Relaxed structures from a DFT study of Ge on Al's site at the intrinsic stacking fault on (111) in AlAs (F-43m)

They can include metastable forms and reference structures, such as a clean host or a free molecule. Learned potentials proposed many of the starting structures, and made any amorphous part.

A guest at one site (Al95As96Ge, charge +1), relaxed in r2SCAN:
192
Lattice="12.0466 -6.9551 0 0 13.9102 0 0 0 26.2534" pbc="T T T"
As 6.024 -3.478 2.445
As 10.038 -3.477 2.443
As 0 0 2.443
As 4.016 0 2.443
As 8.031 0 2.445
As 2.008 3.478 2.443
As 6.025 3.478 2.443
As 10.039 3.478 2.445
As 0 6.955 2.445
As 4.016 6.955 2.445
As 8.031 6.955 2.445
As 2.008 10.431 2.443
Al 8.031 -4.637 3.259
Al 2.008 -1.16 3.255
Al 6.023 -1.159 3.258
Al 10.039 -1.159 3.259
Al -0.001 2.319 3.255
Al 4.017 2.319 3.255
Al 8.031 2.318 3.259
Al 2.008 5.796 3.258
Al 6.023 5.796 3.259
Al 10.039 5.796 3.258
Al 0 9.274 3.259
Al 4.016 9.274 3.259
As 8.031 -4.638 5.723
As 12.044 -4.636 5.719
As 6.024 -1.16 5.722
As 10.039 -1.159 5.723
As 4.018 2.32 5.719
As 8.031 2.318 5.723
As 2.008 5.796 5.722
As 6.022 5.796 5.723
As 10.038 5.795 5.722
As -0.001 9.274 5.723
As 4.016 9.274 5.723
As 2.008 12.748 5.719
Al 4.017 -2.318 6.534
Al 8.032 -2.319 6.534
Al 2.008 1.159 6.514
Al 6.023 1.158 6.534
Al 10.039 1.159 6.537
Al 0.001 4.637 6.534
Al 4.014 4.637 6.534
Al 8.03 4.636 6.534
Al 12.045 4.637 6.534
Al 2.008 8.115 6.534
Al 6.023 8.114 6.537
Al 10.039 8.113 6.534
As 10.038 -5.796 9.002
As 4.015 -2.319 9.002
As 8.03 -2.318 8.998
As 2.007 1.159 8.984
As 6.023 1.159 9.002
As 10.039 1.159 9.001
As -0.001 4.637 9.002
As 4.016 4.637 9.002
As 8.031 4.637 8.998
As 2.008 8.113 8.998
As 6.023 8.114 9.001
As 0 11.591 9.002
Al 6.025 -3.477 9.82
Al 10.036 -3.476 9.818
Al 0.007 0.004 9.793
Al 4.008 0.004 9.793
Al 8.032 -0.002 9.82
Al 2.007 3.469 9.793
Al 6.026 3.479 9.817
Al 10.037 3.478 9.82
Al 0.001 6.956 9.82
Al 4.014 6.956 9.82
Al 8.03 6.953 9.82
Al 2.008 10.43 9.817
As 6.015 -3.469 12.29
As 10.026 -3.471 12.288
As 0.003 0.001 12.295
As 4.013 0.001 12.295
As 8.019 0.002 12.29
As 2.007 3.475 12.295
As 6.035 3.484 12.287
As 10.046 3.486 12.29
As 0.004 6.943 12.29
As 4.011 6.944 12.29
As 8.043 6.957 12.291
As 2.008 10.418 12.287
Al 10.024 -5.768 13.14
Al 8.021 -2.313 13.129
Al 12.014 -2.32 13.14
Ge 2.008 1.159 13.125
Al 6.038 1.187 13.14
Al 10.038 1.159 13.122
Al 4.047 4.635 13.14
Al 8.041 4.642 13.129
Al 2.007 8.102 13.129
Al 6.023 8.114 13.122
Al 0.017 11.564 13.14
Al 3.998 11.564 13.141
As 10.03 -5.789 15.594
As 8.03 -2.318 15.59
As 12.036 -2.314 15.594
As 2.008 1.159 15.591
As 6.032 1.166 15.594
As 10.039 1.159 15.584
As 4.026 4.641 15.594
As 8.033 4.637 15.59
As 2.008 8.113 15.59
As 6.023 8.114 15.584
As 0.002 11.581 15.594
As 4.014 11.581 15.595
Al 10.032 -3.474 16.424
Al 4.046 -0.018 16.404
Al 8.039 -0.002 16.416
Al 12.045 0.008 16.416
Al 2.008 3.513 16.404
Al 6.03 3.482 16.425
Al 10.033 3.472 16.416
Al 12.016 6.937 16.404
Al 4.018 6.963 16.416
Al 8.024 6.953 16.416
Al 2.008 10.425 16.425
Al 6.029 10.427 16.416
As 10.036 -3.476 18.873
As 0.008 0.004 18.856
As 4.009 0.004 18.856
As 8.031 0.002 18.868
As 12.045 -0.001 18.867
As 2.008 3.469 18.856
As 6.027 3.48 18.873
As 10.041 3.477 18.867
As 4.017 6.954 18.868
As 8.032 6.957 18.867
As 2.008 10.429 18.873
As 6.022 10.432 18.867
Al 8.029 -4.636 19.693
Al 12.044 -4.635 19.687
Al 6.023 -1.159 19.683
Al 10.038 -1.157 19.693
Al 4.019 2.32 19.687
Al 8.034 2.319 19.693
Al 2.008 5.795 19.683
Al 6.025 5.798 19.693
Al 10.04 5.797 19.683
Al -0.001 9.271 19.693
Al 4.017 9.271 19.693
Al 2.008 12.747 19.687
As 8.03 -4.636 22.146
As 2.008 -1.158 22.141
As 6.02 -1.157 22.139
As 10.038 -1.158 22.146
As 0.001 2.318 22.141
As 4.015 2.318 22.141
As 8.033 2.319 22.146
As 2.008 5.792 22.139
As 6.025 5.797 22.146
As 10.043 5.798 22.138
As 0 9.272 22.146
As 4.016 9.272 22.146
Al 10.039 -5.795 22.962
Al 4.015 -2.318 22.962
Al 8.029 -2.317 22.962
Al 2.008 1.159 22.962
Al 6.024 1.16 22.962
Al 10.039 1.159 22.967
Al 0 4.637 22.962
Al 4.016 4.637 22.962
Al 8.034 4.638 22.962
Al 2.008 8.111 22.962
Al 6.024 8.114 22.967
Al 0.001 11.592 22.962
As 10.039 -5.796 25.419
As 4.016 -2.318 25.419
As 8.03 -2.317 25.419
As 2.008 1.159 25.419
As 6.023 1.159 25.42
As 10.039 1.159 25.423
As 0 4.636 25.42
As 4.016 4.637 25.42
As 8.033 4.638 25.419
As 2.008 8.112 25.419
As 6.024 8.114 25.423
As 0.001 11.592 25.419
Al 6.023 -3.477 26.238
Al 10.038 -3.477 26.235
Al 0 0 26.236
Al 4.016 0 26.236
Al 8.031 0 26.238
Al 2.008 3.478 26.236
Al 6.025 3.478 26.235
Al 10.04 3.478 26.238
Al 0 6.955 26.238
Al 4.016 6.955 26.238
Al 8.032 6.955 26.238
Al 2.008 10.432 26.235

A guest at one site (Al95As96Ge, charge +1), relaxed in r2SCAN:
192
Lattice="12.0466 -6.9551 0 0 13.9102 0 0 0 26.2534" pbc="T T T"
As 6.027 -3.48 2.447
As 10.038 -3.476 2.443
As 0 0 2.441
As 4.018 0 2.443
As 8.031 0 2.442
As 2.009 3.48 2.443
As 6.02 3.475 2.447
As 10.038 3.475 2.443
As 0 6.959 2.447
As 4.016 6.955 2.442
As 8.029 6.955 2.443
As 2.009 10.43 2.443
Al 2.01 -1.16 3.245
Al 0 2.32 3.245
Al 10.038 5.795 3.245
Al 8.036 -4.639 3.261
Al 6.026 -1.161 3.256
Al 10.039 -1.156 3.256
Al 4.012 2.316 3.261
Al 8.029 2.317 3.256
Al 2.008 5.799 3.256
Al 6.021 5.794 3.256
Al 0 9.278 3.261
Al 4.018 9.272 3.256
As 8.036 -4.64 5.733
As 2.016 -1.164 5.713
As 6.028 -1.162 5.72
As 10.039 -1.154 5.721
As 0 2.328 5.713
As 4.011 2.315 5.734
As 8.027 2.316 5.721
As 2.008 5.801 5.721
As 6.019 5.793 5.721
As 10.031 5.791 5.713
As 0 9.279 5.733
As 4.02 9.271 5.721
Al 10.054 -5.804 6.508
Al 4.025 -2.324 6.532
Al 8.037 -2.317 6.538
Al 1.993 1.151 6.508
Al 6.022 1.154 6.538
Al 10.035 1.163 6.538
Al 0 4.647 6.532
Al 4.01 4.638 6.538
Al 8.022 4.631 6.532
Al 2.012 8.118 6.538
Al 6.025 8.109 6.538
Al 0 11.609 6.508
As 10.036 -5.795 9
As 4.027 -2.325 8.994
As 8.038 -2.326 8.999
As 2.009 1.16 9
As 6.013 1.156 9
As 10.041 1.169 8.999
As 4.008 4.63 9
As 8.019 4.63 8.994
As 0 4.65 8.994
As 2.005 8.124 9
As 6.033 8.111 8.999
As 0 11.59 9
Al 6.033 -3.483 9.837
Al 10.055 -3.45 9.848
Ge 0 0 9.826
Al 4.032 -0.028 9.848
Al 8.031 0 9.834
Al 1.991 3.506 9.848
Al 6.013 3.472 9.837
Al 10.006 3.477 9.848
Al 8.014 6.927 9.848
Al 0 6.966 9.837
Al 4.015 6.955 9.834
Al 2.04 10.433 9.848
As 6.024 -3.478 12.298
As 10.04 -3.467 12.302
As 0 0 12.295
As 4.024 -0.006 12.302
As 8.031 0 12.296
As 2.007 3.488 12.302
As 6.022 3.477 12.298
As 10.029 3.473 12.302
As 8.022 6.949 12.302
As 0 6.956 12.298
As 4.015 6.955 12.296
As 2.018 10.428 12.302
Al 10.009 -5.779 13.117
Al 4.022 -2.322 13.138
Al 8.024 -2.314 13.131
Al 2.037 1.176 13.118
Al 6.03 1.162 13.131
Al 10.038 1.151 13.131
Al 0 4.644 13.138
Al 4.022 4.641 13.131
Al 8.024 4.633 13.138
Al 2.008 8.106 13.131
Al 6.016 8.117 13.131
Al 0 11.558 13.117
As 10.044 -5.799 15.578
As 4.018 -2.32 15.594
As 8.032 -2.318 15.591
As 2.003 1.156 15.578
As 6.024 1.159 15.591
As 10.039 1.159 15.591
As 0 4.639 15.594
As 4.016 4.637 15.591
As 8.029 4.635 15.594
As 2.008 8.115 15.591
As 6.024 8.114 15.591
As 0 11.598 15.578
Al 6.026 -3.479 16.415
Al 10.04 -3.477 16.408
Al 0 0 16.411
Al 4.016 -0.001 16.408
Al 8.032 0 16.414
Al 2.008 3.478 16.409
Al 6.021 3.476 16.415
Al 10.039 3.478 16.408
Al 0.001 6.958 16.415
Al 4.016 6.955 16.414
Al 8.032 6.954 16.408
Al 2.009 10.433 16.408
As 6.024 -3.478 18.868
As 10.039 -3.48 18.863
As 0.001 0 18.864
As 4.014 0.001 18.863
As 8.032 0 18.867
As 2.009 3.475 18.863
As 6.024 3.478 18.868
As 10.042 3.478 18.863
As 0.001 6.955 18.868
As 4.016 6.955 18.867
As 8.034 6.957 18.863
As 2.006 10.433 18.863
Al 8.032 -4.637 19.686
Al 2.009 -1.16 19.685
Al 6.023 -1.158 19.684
Al 10.039 -1.161 19.684
Al 0.001 2.319 19.685
Al 4.017 2.318 19.686
Al 8.033 2.319 19.684
Al 2.009 5.794 19.684
Al 6.025 5.797 19.684
Al 10.039 5.796 19.685
Al 0.001 9.273 19.686
Al 4.015 9.274 19.684
As 8.032 -4.637 22.142
As 2.009 -1.159 22.142
As 6.023 -1.159 22.142
As 10.04 -1.161 22.142
As 0.001 2.318 22.142
As 4.016 2.318 22.142
As 8.033 2.319 22.142
As 2.009 5.795 22.142
As 6.025 5.796 22.142
As 10.04 5.796 22.142
As 0.001 9.273 22.142
As 4.015 9.274 22.142
Al 10.04 -5.796 22.959
Al 4.016 -2.319 22.96
Al 8.031 -2.318 22.958
Al 2.009 1.159 22.959
Al 6.025 1.16 22.958
Al 10.04 1.158 22.958
Al 0.001 4.637 22.96
Al 4.017 4.637 22.958
Al 8.032 4.637 22.96
Al 2.008 8.113 22.958
Al 6.024 8.115 22.958
Al 0.001 11.592 22.959
As 10.039 -5.796 25.419
As 4.017 -2.319 25.421
As 8.031 -2.318 25.418
As 2.009 1.159 25.419
As 6.024 1.159 25.418
As 10.04 1.158 25.418
As 0.001 4.638 25.421
As 4.017 4.637 25.418
As 8.031 4.636 25.421
As 2.008 8.114 25.418
As 6.024 8.114 25.418
As 0.001 11.591 25.419
Al 6.026 -3.479 26.236
Al 10.039 -3.477 26.233
Al 0.001 0 26.23
Al 4.017 0 26.233
Al 8.032 0 26.233
Al 2.009 3.478 26.233
Al 6.022 3.476 26.236
Al 10.039 3.476 26.233
Al 0.001 6.957 26.236
Al 4.016 6.955 26.233
Al 8.031 6.955 26.233
Al 2.009 10.432 26.233

A guest at one site (Al95As96Ge, charge +1), relaxed in r2SCAN:
192
Lattice="12.0466 -6.9551 0 0 13.9102 0 0 0 26.2534" pbc="T T T"
As 6.022 -3.477 2.444
As 10.039 -3.478 2.445
As 0 0 2.445
As 4.016 0 2.445
As 8.031 0 2.448
As 2.008 3.477 2.445
As 6.025 3.478 2.445
As 10.039 3.477 2.445
As 0 6.953 2.445
As 4.016 6.955 2.448
As 8.032 6.955 2.445
As 2.008 10.433 2.445
Al 8.031 -4.636 3.261
Al 2.008 -1.159 3.262
Al 6.023 -1.159 3.263
Al 10.039 -1.16 3.263
Al 0 2.318 3.262
Al 4.017 2.319 3.261
Al 8.032 2.319 3.263
Al 2.008 5.795 3.263
Al 6.024 5.796 3.263
Al 10.039 5.796 3.262
Al 0 9.272 3.261
Al 4.016 9.274 3.263
As 8.03 -4.636 5.722
As 2.009 -1.16 5.723
As 6.024 -1.16 5.724
As 10.04 -1.159 5.724
As 0 2.318 5.723
As 4.017 2.319 5.722
As 8.031 2.318 5.724
As 2.008 5.796 5.724
As 6.024 5.796 5.724
As 10.039 5.796 5.723
As 0 9.272 5.722
As 4.016 9.273 5.724
Al 10.038 -5.796 6.534
Al 4.016 -2.319 6.538
Al 8.032 -2.318 6.538
Al 2.009 1.16 6.534
Al 6.024 1.159 6.538
Al 10.039 1.159 6.538
Al 0.001 4.636 6.538
Al 4.016 4.637 6.538
Al 8.032 4.637 6.538
Al 2.009 8.114 6.538
Al 6.024 8.114 6.538
Al 0.001 11.591 6.534
As 10.037 -5.795 8.997
As 4.016 -2.319 9.001
As 8.032 -2.318 9.001
As 2.01 1.16 8.997
As 6.024 1.158 9.001
As 10.039 1.159 9.001
As 0.001 4.637 9.001
As 4.016 4.637 9.001
As 8.032 4.636 9.001
As 2.009 8.114 9.001
As 6.024 8.114 9.001
As 0.001 11.589 8.997
Al 6.025 -3.478 9.819
Al 10.04 -3.478 9.819
Al 0.001 0 9.8
Al 4.016 0 9.819
Al 8.032 0 9.821
Al 2.008 3.477 9.819
Al 6.023 3.477 9.819
Al 10.039 3.477 9.819
Al 0.001 6.956 9.819
Al 4.016 6.955 9.821
Al 8.032 6.955 9.819
Al 2.009 10.432 9.819
As 6.024 -3.478 12.29
As 10.039 -3.477 12.295
As 0 0 12.278
As 4.016 -0.001 12.295
As 8.032 0 12.293
As 2.008 3.478 12.295
As 6.024 3.477 12.29
As 10.039 3.477 12.295
As 0 6.955 12.29
As 4.016 6.955 12.293
As 8.031 6.955 12.295
As 2.009 10.432 12.294
Al 10.047 -5.801 13.085
Al 4.018 -2.32 13.11
Al 8.03 -2.319 13.112
Al 2.001 1.154 13.085
Al 6.024 1.161 13.112
Al 10.04 1.157 13.112
Al 0 4.639 13.11
Al 4.018 4.636 13.112
Al 8.029 4.635 13.11
Al 2.007 8.112 13.112
Al 6.023 8.116 13.112
Al 0.001 11.6 13.085
As 10.043 -5.798 15.587
As 4.028 -2.326 15.58
As 8.039 -2.327 15.582
As 2.005 1.157 15.586
As 6.012 1.157 15.582
As 10.043 1.17 15.582
As 4.008 4.628 15.582
As 8.019 4.629 15.58
As 0.001 4.651 15.58
As 2.005 8.125 15.582
As 6.035 8.112 15.582
As 0.001 11.595 15.587
Al 6.035 -3.484 16.414
Al 10.056 -3.451 16.425
Ge 0 0 16.415
Al 4.031 -0.028 16.425
Al 8.032 0 16.407
Al 1.992 3.504 16.425
Al 6.013 3.471 16.414
Al 10.008 3.478 16.425
Al 8.017 6.927 16.425
Al 0.001 6.967 16.414
Al 4.016 6.955 16.407
Al 2.04 10.433 16.425
As 6.024 -3.478 18.867
As 10.032 -3.472 18.871
As 0 0 18.871
As 4.025 0.003 18.871
As 8.031 0 18.862
As 2.015 3.483 18.871
As 6.023 3.477 18.867
As 10.038 3.468 18.871
As 0 6.955 18.867
As 4.016 6.955 18.862
As 8.023 6.958 18.871
As 2.01 10.423 18.871
Al 8.026 -4.634 19.697
Al 2.04 -1.177 19.685
Al 6.032 -1.163 19.694
Al 10.038 -1.15 19.694
Al 4.021 2.321 19.697
Al 8.024 2.313 19.694
Al 0 2.355 19.685
Al 2.009 5.805 19.694
Al 6.015 5.792 19.694
Al 10.008 5.777 19.685
Al 0 9.267 19.697
Al 4.023 9.268 19.694
As 8.029 -4.636 22.148
As 2.001 -1.155 22.137
As 6.024 -1.158 22.146
As 10.038 -1.16 22.146
As 0 2.31 22.137
As 4.018 2.319 22.148
As 8.032 2.318 22.146
As 2.009 5.795 22.146
As 6.024 5.797 22.146
As 10.047 5.8 22.137
As 0 9.271 22.148
As 4.015 9.273 22.146
Al 10.036 -5.794 22.967
Al 4.015 -2.318 22.962
Al 8.03 -2.317 22.97
Al 2.012 1.161 22.967
Al 6.025 1.159 22.97
Al 10.039 1.158 22.97
Al 0 4.636 22.962
Al 4.017 4.638 22.97
Al 8.032 4.637 22.962
Al 2.009 8.113 22.97
Al 6.022 8.115 22.97
Al 0 11.588 22.967
As 10.04 -5.796 25.421
As 4.013 -2.317 25.418
As 8.031 -2.318 25.424
As 2.007 1.159 25.421
As 6.024 1.159 25.424
As 10.039 1.158 25.424
As 0 4.633 25.418
As 4.017 4.637 25.424
As 8.034 4.638 25.418
As 2.008 8.113 25.424
As 6.023 8.115 25.424
As 0 11.592 25.421
Al 6.021 -3.476 26.24
Al 10.039 -3.478 26.241
Al 0 0 26.241
Al 4.016 0 26.241
Al 8.031 0 26.244
Al 2.009 3.477 26.241
Al 6.026 3.479 26.24
Al 10.04 3.477 26.241
Al 0 6.952 26.24
Al 4.016 6.955 26.244
Al 8.031 6.955 26.241
Al 2.008 10.432 26.241

A guest at one site (Al95As96Ge, charge +1), relaxed in r2SCAN:
192
Lattice="12.0466 -6.9551 0 0 13.9102 0 0 0 26.2534" pbc="T T T"
Al 6.031 -3.483 -0.002
Al 10.034 -3.475 0
Al 8.04 -0.004 -0.002
Al 6.029 3.481 0
Al 10.032 3.472 -0.002
Al 0 6.964 -0.002
Al 4.017 6.964 -0.002
Al 8.023 6.951 -0.002
Al 2.008 10.426 0
As 0.008 0.004 2.44
As 4.009 0.004 2.44
As 2.008 3.469 2.44
As 6.023 -3.478 2.45
As 10.038 -3.477 2.451
As 8.032 0.001 2.45
As 6.026 3.479 2.451
As 10.041 3.477 2.45
As 0 6.954 2.45
As 4.017 6.954 2.45
As 8.032 6.956 2.45
As 2.008 10.43 2.451
Al 8.03 -4.637 3.274
Al 12.044 -4.635 3.27
Al 6.023 -1.159 3.266
Al 10.038 -1.158 3.274
Al 4.019 2.32 3.27
Al 8.033 2.319 3.274
Al 2.008 5.794 3.266
Al 6.025 5.797 3.274
Al 10.041 5.797 3.266
Al 0 9.272 3.274
Al 4.017 9.272 3.274
Al 2.008 12.747 3.27
As 8.031 -4.636 5.728
As 2.008 -1.159 5.724
As 6.021 -1.157 5.721
As 10.039 -1.159 5.728
As 0.001 2.318 5.724
As 4.016 2.318 5.724
As 8.032 2.319 5.728
As 2.008 5.792 5.721
As 6.025 5.796 5.728
As 10.043 5.798 5.721
As 0.001 9.273 5.728
As 4.016 9.273 5.728
Al 10.04 -5.796 6.545
Al 4.016 -2.319 6.545
Al 8.03 -2.317 6.544
Al 2.008 1.159 6.545
Al 6.024 1.16 6.545
Al 10.04 1.159 6.547
Al 0 4.637 6.545
Al 4.017 4.637 6.545
Al 8.034 4.638 6.544
Al 2.008 8.112 6.544
Al 6.024 8.114 6.547
Al 0.001 11.592 6.545
As 10.039 -5.796 9.001
As 4.016 -2.318 9.001
As 8.03 -2.318 9.001
As 2.008 1.159 9.002
As 6.024 1.159 9.001
As 10.039 1.159 9.004
As 0.001 4.637 9.001
As 4.016 4.637 9.001
As 8.033 4.637 9.001
As 2.008 8.113 9.001
As 6.024 8.114 9.004
As 0.001 11.592 9.001
Al 6.024 -3.477 9.826
Al 10.039 -3.477 9.824
Al 0 0 9.825
Al 4.016 0 9.825
Al 8.031 0 9.826
Al 2.008 3.478 9.825
Al 6.025 3.478 9.824
Al 10.039 3.478 9.826
Al 0.001 6.955 9.826
Al 4.016 6.955 9.826
Al 8.032 6.955 9.826
Al 2.008 10.432 9.824
As 6.025 -3.477 12.294
As 10.039 -3.478 12.291
As 0 0 12.293
As 4.016 0 12.293
As 8.031 -0.001 12.294
As 2.008 3.478 12.293
As 6.024 3.478 12.291
As 10.038 3.478 12.294
As 0.001 6.956 12.294
As 4.015 6.956 12.294
As 8.031 6.954 12.294
As 2.008 10.433 12.291
Al 10.038 -5.795 13.112
Al 4.016 -2.319 13.112
Al 8.033 -2.319 13.115
Al 2.008 1.159 13.11
Al 6.024 1.16 13.112
Al 10.039 1.159 13.112
Al 0 4.637 13.112
Al 4.016 4.637 13.112
Al 8.03 4.636 13.115
Al 2.008 8.116 13.115
Al 6.023 8.114 13.112
Al 0 11.591 13.112
As 10.037 -5.796 15.583
As 4.017 -2.32 15.583
As 8.035 -2.321 15.587
As 2.008 1.159 15.581
As 6.026 1.159 15.583
As 10.039 1.159 15.582
As -0.001 4.639 15.583
As 4.017 4.639 15.583
As 8.027 4.634 15.587
As 2.008 8.119 15.587
As 6.024 8.115 15.582
As -0.001 11.59 15.583
Al 6.026 -3.479 16.395
Al 10.044 -3.48 16.4
Al 4.017 -0.001 16.385
Al 8.034 -0.001 16.395
Al 2.008 3.48 16.385
Al 6.019 3.475 16.401
Al 10.037 3.476 16.395
Al 0.001 6.958 16.395
Al 4.016 6.958 16.395
Al 8.029 6.954 16.395
Al 12.045 6.954 16.385
Al 2.008 10.438 16.401
As 6.028 -3.48 18.86
As 10.044 -3.48 18.872
As 4.024 -0.005 18.853
As 8.035 -0.003 18.859
As 2.008 3.487 18.853
As 6.018 3.475 18.872
As 10.035 3.475 18.859
As 0 6.96 18.859
As 4.016 6.96 18.859
As 8.027 6.952 18.859
As 12.039 6.95 18.853
As 2.008 10.439 18.872
Al 2.008 -1.142 19.647
Al 0.015 2.31 19.647
Al 4.001 2.31 19.647
Al 6.033 -1.164 19.672
Al 10.045 -1.158 19.677
Al 8.03 2.313 19.677
Al 12.043 2.322 19.677
Al 2.008 5.807 19.672
Al 6.018 5.797 19.677
Al 10.03 5.791 19.672
Al 4.02 9.278 19.677
Al 8.033 9.268 19.677
As 8.041 -4.64 22.139
As 6.035 -1.166 22.135
As 10.046 -1.166 22.139
As -0.001 2.319 22.14
As 4.017 2.319 22.14
As 8.022 2.315 22.139
As 2.008 5.809 22.135
As 6.017 5.789 22.139
As 10.028 5.789 22.135
As 0.003 9.283 22.139
As 4.014 9.283 22.139
As 2.008 12.749 22.14
Al 4.048 -2.319 22.982
Al 8.042 -2.325 22.969
Al 6.04 1.132 22.982
Ge 2.008 1.159 22.963
Al 10.039 1.159 22.966
Al 8.021 4.631 22.97
Al 12.015 4.636 22.981
Al 0.016 4.664 22.981
Al 4 4.665 22.982
Al 2.008 8.126 22.97
Al 6.024 8.114 22.966
Al 10.023 8.087 22.981
As 8.032 -2.319 25.423
As 12.04 -2.313 25.428
As 2.008 1.159 25.423
As 6.032 1.162 25.428
As 10.039 1.159 25.421
As 4.023 4.642 25.428
As 8.032 4.637 25.423
As 2.008 8.114 25.423
As 6.024 8.114 25.421
As 10.031 8.117 25.428
As -0.001 11.583 25.428
As 4.018 11.583 25.428
Al 4.046 -0.017 26.241
Al 2.008 3.512 26.241
Al 12.017 6.937 26.241

A guest at one site (Al95As96Ge, charge +1), relaxed in r2SCAN:
192
Lattice="12.0466 -6.9551 0 0 13.9102 0 0 0 26.2534" pbc="T T T"
Al 10.055 -3.449 0.007
Al 4.032 -0.027 0.007
Al 1.992 3.506 0.007
Al 10.007 3.478 0.007
Al 8.015 6.928 0.007
Al 2.04 10.433 0.007
As 6.024 -3.477 2.449
As 0 0 2.449
As 8.031 0 2.446
As 6.023 3.478 2.449
As 0 6.956 2.449
As 4.016 6.956 2.447
As 10.032 -3.471 2.453
As 4.024 0.003 2.454
As 2.015 3.484 2.454
As 10.037 3.469 2.454
As 8.023 6.958 2.454
As 2.01 10.424 2.454
Al 8.026 -4.633 3.279
Al 2.038 -1.176 3.266
Al 6.032 -1.163 3.277
Al 10.038 -1.15 3.277
Al 4.021 2.322 3.279
Al 8.024 2.314 3.277
Al 0 2.354 3.266
Al 2.009 5.806 3.277
Al 6.015 5.793 3.277
Al 10.009 5.779 3.266
Al 0 9.268 3.279
Al 4.023 9.269 3.277
As 8.029 -4.635 5.73
As 2 -1.155 5.719
As 6.023 -1.158 5.729
As 10.038 -1.159 5.729
As 0 2.31 5.719
As 4.017 2.32 5.73
As 8.032 2.318 5.729
As 2.009 5.796 5.729
As 6.024 5.797 5.729
As 10.047 5.801 5.719
As 0 9.272 5.73
As 4.015 9.273 5.729
Al 10.036 -5.794 6.549
Al 4.014 -2.317 6.545
Al 2.011 1.161 6.549
Al 0 4.636 6.544
Al 8.033 4.638 6.544
Al 0 11.589 6.549
Al 8.03 -2.317 6.552
Al 6.025 1.16 6.552
Al 10.039 1.158 6.552
Al 4.017 4.638 6.552
Al 2.008 8.113 6.552
Al 6.022 8.115 6.552
As 10.04 -5.796 9.002
As 4.012 -2.316 8.999
As 8.031 -2.318 9.005
As 2.007 1.159 9.002
As 6.024 1.16 9.005
As 10.039 1.159 9.005
As 0 4.634 8.999
As 4.016 4.637 9.005
As 8.034 4.639 8.999
As 2.008 8.114 9.005
As 6.023 8.115 9.005
As 0 11.593 9.002
Al 6.021 -3.476 9.828
Al 10.039 -3.477 9.83
Al 0 0.001 9.83
Al 4.016 0.001 9.83
Al 8.031 0.001 9.831
Al 2.008 3.478 9.83
Al 6.026 3.479 9.828
Al 10.039 3.478 9.83
Al 0 6.953 9.828
Al 4.016 6.956 9.831
Al 8.031 6.956 9.83
Al 2.008 10.433 9.83
As 6.022 -3.476 12.293
As 10.039 -3.477 12.294
As 0 0.001 12.294
As 4.015 0 12.294
As 8.031 0.001 12.295
As 2.007 3.478 12.294
As 6.024 3.479 12.293
As 10.039 3.479 12.294
As 0 6.954 12.293
As 4.015 6.956 12.295
As 8.031 6.956 12.294
As 2.008 10.434 12.294
Al 10.038 -5.795 13.117
Al 4.015 -2.318 13.119
Al 8.03 -2.318 13.116
Al 2.008 1.16 13.117
Al 6.023 1.161 13.116
Al 10.039 1.16 13.116
Al 0 4.637 13.119
Al 4.016 4.637 13.116
Al 8.031 4.637 13.119
Al 2.007 8.115 13.116
Al 6.023 8.116 13.116
Al 0 11.592 13.117
As 10.038 -5.795 15.585
As 4.016 -2.318 15.587
As 8.031 -2.318 15.584
As 2.008 1.16 15.585
As 6.023 1.16 15.584
As 10.039 1.16 15.584
As 0 4.639 15.587
As 4.016 4.638 15.584
As 8.03 4.637 15.587
As 2.007 8.115 15.584
As 6.023 8.115 15.584
As 0 11.592 15.585
Al 6.025 -3.478 16.401
Al 10.038 -3.476 16.398
Al 0 0.001 16.395
Al 4.016 0.001 16.398
Al 8.031 0.001 16.397
Al 2.008 3.479 16.398
Al 6.021 3.477 16.401
Al 10.039 3.478 16.398
Al 0 6.958 16.401
Al 4.015 6.956 16.397
Al 8.03 6.956 16.398
Al 2.008 10.433 16.398
As 6.027 -3.479 18.865
As 10.038 -3.475 18.861
As 0 0.001 18.859
As 4.018 0.001 18.861
As 8.031 0.001 18.859
As 2.008 3.481 18.861
As 6.019 3.476 18.865
As 10.037 3.477 18.861
As 0 6.961 18.865
As 4.015 6.956 18.859
As 8.028 6.956 18.861
As 2.009 10.432 18.861
Al 8.035 -4.638 19.679
Al 2.009 -1.159 19.664
Al 6.026 -1.16 19.674
Al 10.039 -1.155 19.674
Al 0 2.321 19.663
Al 4.011 2.317 19.679
Al 8.028 2.318 19.674
Al 2.007 5.8 19.674
Al 6.021 5.795 19.674
Al 10.037 5.796 19.664
Al 0 9.28 19.679
Al 4.018 9.273 19.674
As 2.016 -1.163 22.132
As 6.027 -1.161 22.138
As 10.039 -1.153 22.138
As 0 2.329 22.131
As 8.026 2.317 22.138
As 2.008 5.802 22.138
As 6.019 5.794 22.138
As 10.031 5.792 22.132
As 4.02 9.272 22.138
As 8.036 -4.639 22.151
As 4.01 2.316 22.151
As 0 9.28 22.151
Al 10.053 -5.804 22.926
Al 1.993 1.151 22.926
Al 0 11.61 22.926
Al 4.025 -2.323 22.951
Al 8.036 -2.316 22.956
Al 6.022 1.154 22.956
Al 10.035 1.164 22.956
Al 0 4.648 22.951
Al 4.01 4.639 22.956
Al 8.022 4.632 22.951
Al 2.012 8.119 22.956
Al 6.025 8.11 22.956
As 10.038 -5.795 25.419
As 4.027 -2.325 25.414
As 8.038 -2.325 25.417
As 2.009 1.161 25.419
As 6.014 1.157 25.418
As 10.041 1.169 25.418
As 4.008 4.631 25.418
As 8.019 4.631 25.414
As 0 4.651 25.414
As 2.006 8.125 25.418
As 6.033 8.112 25.418
As 0 11.591 25.419
Al 6.034 -3.483 26.248
Ge 0 0 26.243
Al 8.031 0.001 26.245
Al 6.013 3.472 26.248
Al 0 6.968 26.248
Al 4.016 6.956 26.245
